Relaxed point defects in PaOsSi3 (I4mm)

Each is one defect in a periodic cell, named by the atoms that it adds and removes. Nearby atoms may have rearranged, and its site needn't be the most stable one. Unless it was free, the lattice is the bulk crystal's, which may come from another functional.

One interstitial H atom (HOs4Pa4Si12), relaxed in r2SCAN with the lattice free:
21
Lattice="-2.0919 -2.0034 -4.9007 2.0803 6.3275 -5.0315 6.2709 -2.0126 -4.8946" pbc="T T T"
Si 4.177 2.203 -12.542
Os 6.273 2.324 -11.472
Pa 0.004 4.301 -9.922
Pa 4.225 0.16 -9.825
Si 2.073 2.195 -9.178
Si 6.272 2.227 -9.144
Si 4.14 2.268 -7.743
Si 2.079 4.245 -7.678
Si 4.198 -1.936 -7.552
Si 2.079 0.01 -7.593
Si 6.274 0.065 -7.563
Si 0.012 2.231 -7.631
Os 4.164 4.333 -6.605
Os -0.002 0.17 -6.503
Os 4.172 0.225 -6.511
H 4.19 1.617 -5.577
Pa 2.076 -1.997 -4.935
Pa 2.04 2.166 -4.939
Si -0.006 0.05 -4.169
Si 4.185 -0.037 -4.125
Si 2.068 0.071 -2.673
